Relaxed structures from a DFT study of these cases:
- bis(acetylacetonato)dioxomolybdenum adsorbed on a full inhibitor layer of acetic acid (bound by AcOH → C2H3O* + O* + ½ H2; 3.9 per nm²) on bare Mo(110)
- the reaction MoO2(acac)2 → MoO(acac)2* + O* (MoO2(acac)2 = bis(acetylacetonato)dioxomolybdenum) at a full inhibitor layer of acetic acid (bound by AcOH → C2H3O* + O* + ½ H2; 3.9 per nm²) on bare Mo(110)
- the reaction MoO2(acac)2 → C10H13MoO6* + H* (by C-H scission; MoO2(acac)2 = bis(acetylacetonato)dioxomolybdenum) at a full inhibitor layer of acetic acid (bound by AcOH → C2H3O* + O* + ½ H2; 3.9 per nm²) on bare Mo(110)
- the reaction [O]* + MoO2(acac)2 → acac* + [O]MoO2(acac) (MoO2(acac)2 = bis(acetylacetonato)dioxomolybdenum) at a full inhibitor layer of acetic acid (bound by AcOH → C2H3O* + O* + ½ H2; 3.9 per nm²) on bare Mo(110)
- bis(acetylacetonato)dioxomolybdenum adsorbed on a full inhibitor layer of acetic acid (bound by AcOH → C2H3O* + O* + ½ H2; 3.9 per nm²), less one molecule per cell, on bare Mo(110)
- the reaction MoO2(acac)2 → C10H13MoO6* + H* (by C-H scission; MoO2(acac)2 = bis(acetylacetonato)dioxomolybdenum) at a full inhibitor layer of acetic acid (bound by AcOH → C2H3O* + O* + ½ H2; 3.9 per nm²), less one molecule per cell, on bare Mo(110)

They can include metastable forms and reference structures, such as a clean host or a free molecule. Learned potentials proposed many of the starting structures, and made any amorphous part.

A slab (C22H32Mo89O18, net moment 2 μB), relaxed in r2SCAN+rVV10 with the first 44 atoms held:
161
Lattice="12.9631 0 0 -6.1003 11.8623 0 0 0 27.5" pbc="T T F"
Mo 6.482 0 6
Mo 9.15 0.539 6
Mo 11.819 1.078 6
Mo 1.525 1.618 6
Mo 4.194 2.157 6
Mo 6.863 2.696 6
Mo 9.532 3.235 6
Mo -0.762 3.774 6
Mo 1.906 4.314 6
Mo 4.575 4.853 6
Mo 7.244 5.392 6
Mo -3.05 5.931 6
Mo -0.381 6.47 6
Mo 2.288 7.01 6
Mo 4.957 7.549 6
Mo 7.625 8.088 6
Mo -2.669 8.627 6
Mo 0 9.166 6
Mo 2.669 9.706 6
Mo 5.338 10.245 6
Mo -4.957 10.784 6
Mo -2.288 11.323 6
Mo 0 0 8.223
Mo 2.669 0.539 8.223
Mo 5.338 1.078 8.223
Mo 8.007 1.618 8.223
Mo 10.676 2.157 8.223
Mo 0.381 2.696 8.223
Mo 3.05 3.235 8.223
Mo 5.719 3.774 8.223
Mo 8.388 4.314 8.223
Mo -1.906 4.853 8.223
Mo 0.763 5.392 8.223
Mo 3.431 5.931 8.223
Mo 6.1 6.47 8.223
Mo 8.769 7.01 8.223
Mo -1.525 7.549 8.223
Mo 1.144 8.088 8.223
Mo 3.813 8.627 8.223
Mo 6.482 9.166 8.223
Mo -3.813 9.706 8.223
Mo -1.144 10.245 8.223
Mo 1.525 10.784 8.223
Mo 4.194 11.323 8.223
Mo 6.873 2.71 10.441
Mo 2.314 7.016 10.401
Mo 0.011 9.166 10.397
Mo 2.67 9.721 10.446
Mo 5.303 10.287 10.398
Mo -4.946 10.798 10.442
Mo 0.375 11.844 10.432
Mo 9.142 0.563 10.46
Mo 11.822 1.08 10.461
Mo 1.533 1.627 10.454
Mo 4.182 2.157 10.481
Mo 9.525 3.245 10.48
Mo -0.754 3.764 10.455
Mo 1.925 4.318 10.469
Mo 4.611 4.876 10.477
Mo 7.266 5.425 10.508
Mo 9.903 5.926 10.466
Mo -0.37 6.475 10.464
Mo 4.971 7.577 10.474
Mo 7.641 8.101 10.467
Mo -2.64 8.645 10.502
Mo -2.299 11.325 10.507
Mo -0.024 0.145 12.561
Mo 5.712 3.818 12.643
Mo 0.825 5.443 12.553
Mo -1.491 7.569 12.626
Mo 1.247 8.077 12.626
Mo 3.914 8.603 12.6
Mo 6.47 9.324 12.63
Mo 1.462 10.744 12.608
Mo 2.657 0.579 12.714
Mo 5.312 1.135 12.668
Mo 7.979 1.577 12.68
Mo 10.628 2.243 12.675
Mo 0.271 2.798 12.689
Mo 3.102 3.229 12.651
Mo 8.44 4.318 12.745
Mo -1.826 4.939 12.676
Mo 3.447 5.905 12.737
Mo -3.924 9.747 12.702
Mo 4.152 11.349 12.698
Mo 6.214 6.571 12.763
Mo 8.867 7.138 12.785
Mo -1.178 10.256 12.762
H 6.448 2.127 13.74
O 4.541 7.148 13.845
O 9.099 2.749 13.897
O -0.233 4.375 13.877
O 1.864 6.583 13.879
O 4.88 9.833 13.851
O 2.572 11.861 13.855
O 4.23 4.403 14.007
O 6.784 4.906 13.986
O 11.462 0.591 14.132
O -0.299 8.604 14.101
C -0.592 1.615 14.224
O 9.626 5.395 14.169
C 0.64 9.63 14.223
C -2.39 6.424 14.255
O 7.482 7.25 14.331
C 7.563 8.634 14.289
C 4.13 1.376 14.4
O 2.932 1.963 14.37
C -2.506 10.316 14.431
O -3.623 11.07 14.352
C -0.222 1.91 15.645
C 1.108 9.775 15.639
H 0.527 2.698 15.694
Mo 5.739 4.721 15.744
C -1.846 6.433 15.655
C 7.403 9.186 15.678
H 7.632 10.247 15.734
H 2.072 10.282 15.662
H 5.363 0.264 15.768
C 4.521 0.952 15.776
H -1.048 7.159 15.777
H -2.923 8.716 15.781
C -2.39 9.665 15.783
O 6.689 3.006 15.918
H -1.451 5.433 15.868
H 6.352 9.029 15.95
H 7.646 0.63 15.978
H 0.169 1.007 16.125
H 1.203 8.782 16.085
H -1.363 9.456 16.057
H -1.117 2.235 16.189
O 4.833 6.468 16.241
H 0.414 10.361 16.25
H 3.656 0.494 16.262
H 3.737 8.771 16.326
H 4.797 1.835 16.351
H -2.651 6.632 16.368
H 8.007 8.629 16.4
H -2.85 10.303 16.539
C 8.11 1.327 16.655
C 7.705 2.623 16.694
C 3.816 6.745 16.948
O 4.354 3.923 16.977
O 7.01 5.449 17.019
H 8.966 1.005 17.232
H 2.184 2.592 17.336
C 3.647 8.197 17.251
C 3.255 4.415 17.445
C 8.364 3.579 17.548
C 2.951 5.769 17.463
C 8.009 4.879 17.682
H 2.707 8.418 17.751
H 4.473 8.503 17.899
H 2.055 6.089 17.976
H 9.194 3.211 18.138
C 2.342 3.4 18.053
H 8.947 6.748 18.122
H 1.385 3.829 18.343
C 8.679 5.819 18.632
H 2.822 2.959 18.93
H 9.573 5.378 19.07
H 7.987 6.09 19.435

A slab (C20H29Mo89O16), relaxed in r2SCAN+rVV10 with the first 44 atoms held:
154
Lattice="12.9631 0 0 -6.1003 11.8623 0 0 0 27.5" pbc="T T F"
Mo 6.482 0 6
Mo 9.15 0.539 6
Mo 11.819 1.078 6
Mo 1.525 1.618 6
Mo 4.194 2.157 6
Mo 6.863 2.696 6
Mo 9.532 3.235 6
Mo -0.762 3.774 6
Mo 1.906 4.314 6
Mo 4.575 4.853 6
Mo 7.244 5.392 6
Mo -3.05 5.931 6
Mo -0.381 6.47 6
Mo 2.288 7.01 6
Mo 4.957 7.549 6
Mo 7.625 8.088 6
Mo -2.669 8.627 6
Mo 0 9.166 6
Mo 2.669 9.706 6
Mo 5.338 10.245 6
Mo -4.957 10.784 6
Mo -2.288 11.323 6
Mo 0 0 8.223
Mo 2.669 0.539 8.223
Mo 5.338 1.078 8.223
Mo 8.007 1.618 8.223
Mo 10.676 2.157 8.223
Mo 0.381 2.696 8.223
Mo 3.05 3.235 8.223
Mo 5.719 3.774 8.223
Mo 8.388 4.314 8.223
Mo -1.906 4.853 8.223
Mo 0.763 5.392 8.223
Mo 3.431 5.931 8.223
Mo 6.1 6.47 8.223
Mo 8.769 7.01 8.223
Mo -1.525 7.549 8.223
Mo 1.144 8.088 8.223
Mo 3.813 8.627 8.223
Mo 6.482 9.166 8.223
Mo -3.813 9.706 8.223
Mo -1.144 10.245 8.223
Mo 1.525 10.784 8.223
Mo 4.194 11.323 8.223
Mo -0.768 3.752 10.446
Mo 1.897 4.332 10.431
Mo 4.589 4.854 10.442
Mo 9.888 5.926 10.443
Mo -0.397 6.468 10.443
Mo 0.024 9.158 10.377
Mo 0.388 11.845 10.399
Mo 9.144 0.556 10.496
Mo 11.838 1.078 10.464
Mo 1.545 1.625 10.45
Mo 4.184 2.173 10.467
Mo 6.849 2.712 10.458
Mo 9.511 3.244 10.512
Mo 7.262 5.409 10.464
Mo 2.316 7.026 10.459
Mo 4.988 7.542 10.485
Mo 7.626 8.101 10.468
Mo -2.65 8.635 10.486
Mo 2.668 9.727 10.467
Mo 5.334 10.26 10.459
Mo -4.911 10.785 10.478
Mo -2.275 11.34 10.485
Mo 0.764 5.417 12.535
Mo 0.037 0.132 12.568
Mo 5.426 1.055 12.648
Mo 3.089 3.276 12.601
Mo 5.75 3.81 12.626
Mo -1.843 4.92 12.648
Mo -1.515 7.61 12.583
Mo 3.871 8.712 12.615
Mo -1.095 10.258 12.637
Mo 7.987 1.525 12.691
Mo 10.68 2.191 12.685
Mo 0.274 2.798 12.695
Mo 8.424 4.234 12.695
Mo 3.398 5.919 12.684
Mo 6.02 6.489 12.665
Mo 8.816 7.054 12.729
Mo 1.106 8.056 12.652
Mo 6.562 9.292 12.7
Mo -3.883 9.785 12.746
Mo 1.518 10.688 12.67
Mo 4.298 11.336 12.749
Mo 2.689 0.628 12.769
O 1.797 6.535 13.801
O 8.723 0.015 13.853
O 9.109 2.724 13.898
O -0.271 4.375 13.894
O 4.476 7.174 13.946
O 2.238 9.149 13.98
O 4.974 9.704 14.012
C 4.653 2.388 14.106
O 7.174 7.598 14.089
O 11.558 0.572 14.218
C -0.457 1.565 14.246
O 9.46 5.491 14.199
C -2.464 6.422 14.153
O 3.296 2.11 14.323
C 8.11 8.632 14.285
C -1.98 11.092 14.321
O -3.355 11.115 14.366
H 6.04 3.932 14.858
C 5.308 3.162 15.222
H -1.193 7.574 15.431
Mo 3.695 8.562 15.384
C -1.876 6.721 15.501
C 0.05 1.834 15.631
H 0.975 2.411 15.598
H -0.314 11.496 15.64
C -1.4 11.413 15.671
H 4.567 3.699 15.818
H -1.296 5.856 15.84
C 8.293 8.846 15.757
H 9.466 1.294 15.872
H 5.914 2.509 15.859
O 3.237 6.561 15.939
H -3.788 9.444 15.97
O 3.768 10.472 16.006
H 4.262 0.472 16.07
H 0.239 0.888 16.149
H -0.695 2.409 16.192
H -2.654 6.945 16.235
H 7.409 9.352 16.16
H 2.411 4.263 16.339
H 8.366 7.875 16.256
H -1.666 10.6 16.36
O 2.167 8.557 16.718
C 3.038 11.243 16.723
C 9.602 0.794 16.835
O 5.144 8.306 16.827
H 10.669 0.811 17.062
C 3.419 5.999 17.055
C 2.573 4.78 17.285
C 1.506 9.47 17.334
H -0.377 8.48 17.399
C 1.881 10.805 17.363
H 9.05 1.335 17.602
H 1.591 5.117 17.633
C 5.189 7.51 17.83
H 1.292 11.509 17.933
H 2.996 4.106 18.028
C 4.33 6.432 18.029
C 0.314 8.969 18.088
H 7.246 7.582 18.356
H -0.203 9.774 18.607
C 6.279 7.801 18.816
H 0.632 8.215 18.812
H 4.439 5.845 18.93
H 6.276 8.865 19.06
H 6.179 7.21 19.724

A slab (C20H29Mo89O16), relaxed in r2SCAN+rVV10 with the first 44 atoms held:
154
Lattice="12.9631 0 0 -6.1003 11.8623 0 0 0 27.5" pbc="T T F"
Mo 6.482 0 6
Mo 9.15 0.539 6
Mo 11.819 1.078 6
Mo 1.525 1.618 6
Mo 4.194 2.157 6
Mo 6.863 2.696 6
Mo 9.532 3.235 6
Mo -0.762 3.774 6
Mo 1.906 4.314 6
Mo 4.575 4.853 6
Mo 7.244 5.392 6
Mo -3.05 5.931 6
Mo -0.381 6.47 6
Mo 2.288 7.01 6
Mo 4.957 7.549 6
Mo 7.625 8.088 6
Mo -2.669 8.627 6
Mo 0 9.166 6
Mo 2.669 9.706 6
Mo 5.338 10.245 6
Mo -4.957 10.784 6
Mo -2.288 11.323 6
Mo 0 0 8.223
Mo 2.669 0.539 8.223
Mo 5.338 1.078 8.223
Mo 8.007 1.618 8.223
Mo 10.676 2.157 8.223
Mo 0.381 2.696 8.223
Mo 3.05 3.235 8.223
Mo 5.719 3.774 8.223
Mo 8.388 4.314 8.223
Mo -1.906 4.853 8.223
Mo 0.763 5.392 8.223
Mo 3.431 5.931 8.223
Mo 6.1 6.47 8.223
Mo 8.769 7.01 8.223
Mo -1.525 7.549 8.223
Mo 1.144 8.088 8.223
Mo 3.813 8.627 8.223
Mo 6.482 9.166 8.223
Mo -3.813 9.706 8.223
Mo -1.144 10.245 8.223
Mo 1.525 10.784 8.223
Mo 4.194 11.323 8.223
Mo 1.551 1.622 10.423
Mo 6.845 2.715 10.447
Mo -0.767 3.746 10.448
Mo 1.894 4.319 10.424
Mo 4.592 4.861 10.436
Mo 7.264 5.413 10.438
Mo 9.902 5.934 10.436
Mo 0.029 9.146 10.386
Mo -4.923 10.768 10.445
Mo 0.386 11.838 10.389
Mo 9.148 0.569 10.509
Mo 11.812 1.08 10.462
Mo 4.181 2.166 10.456
Mo 9.507 3.258 10.492
Mo -0.383 6.462 10.458
Mo 2.316 7.026 10.476
Mo 4.991 7.559 10.504
Mo 7.623 8.109 10.493
Mo -2.647 8.63 10.488
Mo 2.686 9.719 10.502
Mo 5.322 10.258 10.477
Mo -2.281 11.326 10.481
Mo 0.074 0.097 12.547
Mo 5.415 1.042 12.631
Mo 0.317 2.744 12.624
Mo 3.095 3.251 12.594
Mo 5.744 3.798 12.59
Mo -1.854 4.929 12.644
Mo 0.772 5.372 12.559
Mo 3.406 5.902 12.65
Mo 6.077 6.477 12.647
Mo -1.509 7.597 12.617
Mo -1.095 10.243 12.635
Mo 7.951 1.542 12.665
Mo 8.42 4.266 12.662
Mo 8.834 6.991 12.683
Mo 1.112 8.044 12.687
Mo 3.857 8.671 12.714
Mo -3.914 9.747 12.743
Mo 1.492 10.7 12.651
Mo 2.674 0.611 12.754
Mo 10.686 2.203 12.776
Mo 6.419 9.417 12.753
Mo 4.278 11.375 12.815
O 1.806 6.489 13.814
O 4.553 7.032 13.833
O 8.617 0.048 13.851
O 9.028 2.775 13.868
O -0.291 4.287 13.865
O 2.208 9.246 14.042
C 4.66 2.366 14.099
O 7.252 7.545 14.07
C -0.603 1.239 14.196
O 9.519 5.471 14.205
C -2.453 6.451 14.197
O 4.759 9.776 14.202
O 11.018 0.906 14.344
O 3.303 2.079 14.312
C 7.975 8.728 14.269
C -2 11.042 14.316
O -3.369 11.103 14.349
H 6.055 3.858 14.911
C 5.327 3.083 15.248
H 1.019 2.076 15.361
C -0.007 1.725 15.492
H 2.761 4.85 15.627
C -1.917 6.723 15.572
H -1.218 7.564 15.557
C 8.008 9.029 15.739
Mo 3.357 9.411 15.731
C -1.42 11.321 15.674
H -0.33 11.356 15.654
H 5.927 2.389 15.847
H -0.607 2.536 15.919
H 4.591 3.587 15.878
H -1.381 5.836 15.931
O 2.996 7.478 15.868
H -4.372 9.921 15.95
H 9.336 2.062 15.978
H 4.285 0.4 16.073
H 6.982 9.178 16.093
H 0.014 0.887 16.2
O 3.494 11.279 16.201
H -2.731 6.945 16.269
H 8.426 8.174 16.281
H -1.737 10.518 16.351
C 2.521 5.303 16.597
H 1.448 5.504 16.56
C 3.263 6.587 16.748
C 8.97 0.238 16.998
C 9.454 1.643 16.982
O 4.765 9.005 17.121
O 1.879 9.443 17.072
H 10.522 1.669 17.207
H 2.747 4.6 17.397
H 8.913 2.252 17.704
C 4.214 6.791 17.751
C 1.349 10.364 17.799
C 1.809 11.682 17.785
C 4.947 7.969 17.867
H -0.481 9.32 18.108
H 7.418 0.549 18.414
H 4.43 5.98 18.432
H 6.992 8.221 18.39
C 0.229 9.918 18.682
C 6.026 8.117 18.891
H -0.289 10.763 19.132
H 5.864 9.032 19.463
H 0.618 9.278 19.479
H 6.065 7.263 19.564

A slab (C20H29Mo89O16, net moment 1.9 μB), relaxed in r2SCAN+rVV10 with the first 44 atoms held:
154
Lattice="12.9631 0 0 -6.1003 11.8623 0 0 0 27.5" pbc="T T F"
Mo 6.482 0 6
Mo 9.15 0.539 6
Mo 11.819 1.078 6
Mo 1.525 1.618 6
Mo 4.194 2.157 6
Mo 6.863 2.696 6
Mo 9.532 3.235 6
Mo -0.762 3.774 6
Mo 1.906 4.314 6
Mo 4.575 4.853 6
Mo 7.244 5.392 6
Mo -3.05 5.931 6
Mo -0.381 6.47 6
Mo 2.288 7.01 6
Mo 4.957 7.549 6
Mo 7.625 8.088 6
Mo -2.669 8.627 6
Mo 0 9.166 6
Mo 2.669 9.706 6
Mo 5.338 10.245 6
Mo -4.957 10.784 6
Mo -2.288 11.323 6
Mo 0 0 8.223
Mo 2.669 0.539 8.223
Mo 5.338 1.078 8.223
Mo 8.007 1.618 8.223
Mo 10.676 2.157 8.223
Mo 0.381 2.696 8.223
Mo 3.05 3.235 8.223
Mo 5.719 3.774 8.223
Mo 8.388 4.314 8.223
Mo -1.906 4.853 8.223
Mo 0.763 5.392 8.223
Mo 3.431 5.931 8.223
Mo 6.1 6.47 8.223
Mo 8.769 7.01 8.223
Mo -1.525 7.549 8.223
Mo 1.144 8.088 8.223
Mo 3.813 8.627 8.223
Mo 6.482 9.166 8.223
Mo -3.813 9.706 8.223
Mo -1.144 10.245 8.223
Mo 1.525 10.784 8.223
Mo 4.194 11.323 8.223
Mo 1.546 1.624 10.448
Mo -0.767 3.753 10.444
Mo 1.898 4.33 10.426
Mo 4.59 4.854 10.443
Mo 9.885 5.926 10.444
Mo -0.398 6.466 10.446
Mo 0.027 9.156 10.381
Mo 5.337 10.266 10.448
Mo 0.385 11.844 10.402
Mo 9.143 0.558 10.497
Mo 11.834 1.08 10.464
Mo 4.185 2.173 10.466
Mo 6.85 2.713 10.46
Mo 9.511 3.246 10.51
Mo 7.262 5.409 10.469
Mo 2.317 7.025 10.459
Mo 4.992 7.541 10.476
Mo 7.624 8.104 10.474
Mo -2.65 8.634 10.488
Mo 2.669 9.727 10.464
Mo -4.914 10.786 10.476
Mo -2.275 11.338 10.486
Mo 0.768 5.414 12.537
Mo 0.031 0.135 12.571
Mo 5.425 1.049 12.649
Mo 3.09 3.276 12.6
Mo 5.749 3.807 12.626
Mo -1.505 7.609 12.585
Mo 3.883 8.705 12.576
Mo -1.089 10.253 12.647
Mo 7.987 1.516 12.693
Mo 10.69 2.187 12.701
Mo 0.288 2.8 12.683
Mo 8.433 4.223 12.699
Mo -1.839 4.918 12.651
Mo 3.397 5.92 12.68
Mo 6.024 6.503 12.656
Mo 8.844 7.015 12.717
Mo 1.12 8.052 12.66
Mo 6.521 9.322 12.697
Mo -3.903 9.776 12.734
Mo 1.515 10.683 12.674
Mo 4.299 11.316 12.745
Mo 2.685 0.626 12.763
O 1.802 6.527 13.811
O 8.718 0.001 13.861
O 9.102 2.714 13.905
O -0.26 4.371 13.896
O 4.434 7.192 13.937
O 2.291 9.126 13.983
C 4.657 2.39 14.102
O 7.161 7.605 14.076
O 4.911 9.687 14.052
O 11.491 0.641 14.201
C -0.445 1.562 14.236
O 9.468 5.476 14.215
C -2.455 6.407 14.161
O 3.299 2.11 14.319
C 8.12 8.609 14.257
C -1.998 11.099 14.314
O -3.376 11.106 14.352
H 6.046 3.929 14.86
C 5.316 3.157 15.221
H -1.182 7.561 15.436
C -1.859 6.703 15.506
Mo 3.721 8.583 15.465
C 0.047 1.824 15.627
H 1 2.353 15.601
H -0.353 11.545 15.639
C 8.35 8.805 15.726
C -1.437 11.445 15.665
H 9.44 1.381 15.839
H 4.576 3.689 15.822
H -1.27 5.839 15.834
H 5.923 2.499 15.853
H -3.689 9.344 15.919
H 4.206 0.502 16.048
O 3.237 6.633 16.016
O 3.866 10.536 16.137
H 0.181 0.875 16.159
H -0.677 2.441 16.17
H -2.632 6.916 16.248
H 8.376 7.827 16.216
H 7.513 9.365 16.154
H 2.421 4.314 16.365
H -1.697 10.637 16.36
C 3.043 11.334 16.69
C 9.585 0.891 16.808
O 5.223 8.307 16.849
O 2.191 8.635 16.841
H 10.649 0.925 17.034
C 3.499 6.004 17.085
C 1.808 10.932 17.207
C 2.635 4.801 17.318
C 1.476 9.592 17.305
H -0.389 8.575 17.369
H 9.014 1.429 17.563
H 1.677 5.149 17.717
H 1.163 11.671 17.661
C 5.33 7.469 17.808
H 3.075 4.097 18.022
C 4.491 6.371 18
C 0.254 9.144 18.044
H 7.408 7.478 18.254
H -0.304 9.982 18.457
C 6.466 7.721 18.752
H 0.551 8.468 18.849
H 4.654 5.742 18.863
H 6.502 8.781 19.006
H 6.384 7.122 19.656

A slab (C20H29Mo89O16), relaxed in r2SCAN+rVV10 with the first 44 atoms held:
154
Lattice="12.9631 0 0 -6.1003 11.8623 0 0 0 27.5" pbc="T T F"
Mo 6.482 0 6
Mo 9.15 0.539 6
Mo 11.819 1.078 6
Mo 1.525 1.618 6
Mo 4.194 2.157 6
Mo 6.863 2.696 6
Mo 9.532 3.235 6
Mo -0.762 3.774 6
Mo 1.906 4.314 6
Mo 4.575 4.853 6
Mo 7.244 5.392 6
Mo -3.05 5.931 6
Mo -0.381 6.47 6
Mo 2.288 7.01 6
Mo 4.957 7.549 6
Mo 7.625 8.088 6
Mo -2.669 8.627 6
Mo 0 9.166 6
Mo 2.669 9.706 6
Mo 5.338 10.245 6
Mo -4.957 10.784 6
Mo -2.288 11.323 6
Mo 0 0 8.223
Mo 2.669 0.539 8.223
Mo 5.338 1.078 8.223
Mo 8.007 1.618 8.223
Mo 10.676 2.157 8.223
Mo 0.381 2.696 8.223
Mo 3.05 3.235 8.223
Mo 5.719 3.774 8.223
Mo 8.388 4.314 8.223
Mo -1.906 4.853 8.223
Mo 0.763 5.392 8.223
Mo 3.431 5.931 8.223
Mo 6.1 6.47 8.223
Mo 8.769 7.01 8.223
Mo -1.525 7.549 8.223
Mo 1.144 8.088 8.223
Mo 3.813 8.627 8.223
Mo 6.482 9.166 8.223
Mo -3.813 9.706 8.223
Mo -1.144 10.245 8.223
Mo 1.525 10.784 8.223
Mo 4.194 11.323 8.223
Mo 1.563 1.625 10.438
Mo 4.184 2.149 10.442
Mo 6.844 2.718 10.443
Mo -0.762 3.743 10.449
Mo 1.897 4.318 10.44
Mo 4.581 4.859 10.447
Mo 7.263 5.413 10.428
Mo 9.901 5.928 10.434
Mo 0.021 9.158 10.387
Mo -4.923 10.759 10.441
Mo 0.392 11.835 10.384
Mo 9.147 0.569 10.508
Mo 11.818 1.078 10.465
Mo 9.508 3.256 10.492
Mo -0.384 6.461 10.456
Mo 2.306 7.043 10.465
Mo 4.984 7.558 10.498
Mo 7.62 8.107 10.499
Mo -2.651 8.62 10.491
Mo 2.685 9.72 10.501
Mo 5.325 10.258 10.478
Mo -2.28 11.319 10.483
Mo 0.085 0.087 12.548
Mo 5.414 1.057 12.613
Mo 0.295 2.743 12.634
Mo 5.765 3.797 12.568
Mo -1.854 4.922 12.65
Mo 0.763 5.391 12.56
Mo 6.084 6.471 12.642
Mo -1.51 7.587 12.609
Mo -1.113 10.237 12.627
Mo 1.503 10.703 12.645
Mo 2.682 0.594 12.736
Mo 7.947 1.538 12.665
Mo 3.093 3.257 12.671
Mo 8.413 4.265 12.667
Mo 3.414 5.876 12.679
Mo 8.836 6.971 12.677
Mo 1.114 8.052 12.669
Mo 3.85 8.659 12.71
Mo 10.68 2.199 12.773
Mo 6.404 9.412 12.757
Mo -3.922 9.737 12.765
Mo 4.289 11.368 12.817
O 8.622 0.054 13.841
O 1.767 6.532 13.82
O 4.57 7.043 13.815
O 9.031 2.775 13.866
O -0.285 4.299 13.866
H 3.289 4.521 13.985
O 2.212 9.243 14.031
C 4.658 2.288 14.135
O 7.243 7.533 14.059
C -0.609 1.248 14.191
O 9.517 5.469 14.213
C -2.45 6.441 14.196
O 4.756 9.767 14.216
O 11.016 0.898 14.342
O 3.311 1.957 14.319
C 7.964 8.707 14.28
C -2.188 10.842 14.29
O -3.504 11.124 14.382
H 6.044 3.733 15.008
C 5.252 3.02 15.311
H 1.013 2.075 15.368
C -0.011 1.715 15.492
H -1.144 7.517 15.519
C -1.896 6.723 15.561
H -0.447 10.594 15.558
C -1.503 10.857 15.631
H 4.484 3.586 15.847
C 7.971 8.984 15.755
Mo 3.377 9.403 15.753
H -0.617 2.514 15.933
H -1.41 5.821 15.949
O 3.154 7.542 15.867
H 9.166 2.064 15.976
H 5.75 2.315 15.988
H 1.882 5.341 16.015
H -4.388 9.851 16.003
H 6.941 9.161 16.086
H -1.594 11.855 16.075
H 0.016 0.866 16.186
O 3.355 11.282 16.183
H -2.692 7.02 16.252
H 8.335 8.101 16.292
H -2.008 10.144 16.292
C 2.585 5.51 16.82
C 3.314 6.648 16.858
C 8.822 0.228 16.981
C 9.288 1.638 16.977
O 1.855 9.399 17.044
O 4.8 9.152 17.075
H 10.357 1.671 17.198
H 2.716 4.759 17.587
H 8.743 2.235 17.706
C 1.269 10.297 17.758
C 1.668 11.635 17.757
C 4.293 6.971 17.867
C 4.971 8.142 17.931
H -0.477 9.115 18.047
H 7.244 0.476 18.389
H 6.962 8.662 18.496
H 4.527 6.204 18.594
C 0.155 9.796 18.619
C 6.005 8.432 18.97
H -0.447 10.613 19.014
H 0.567 9.224 19.455
H 5.715 9.313 19.548
H 6.135 7.589 19.647
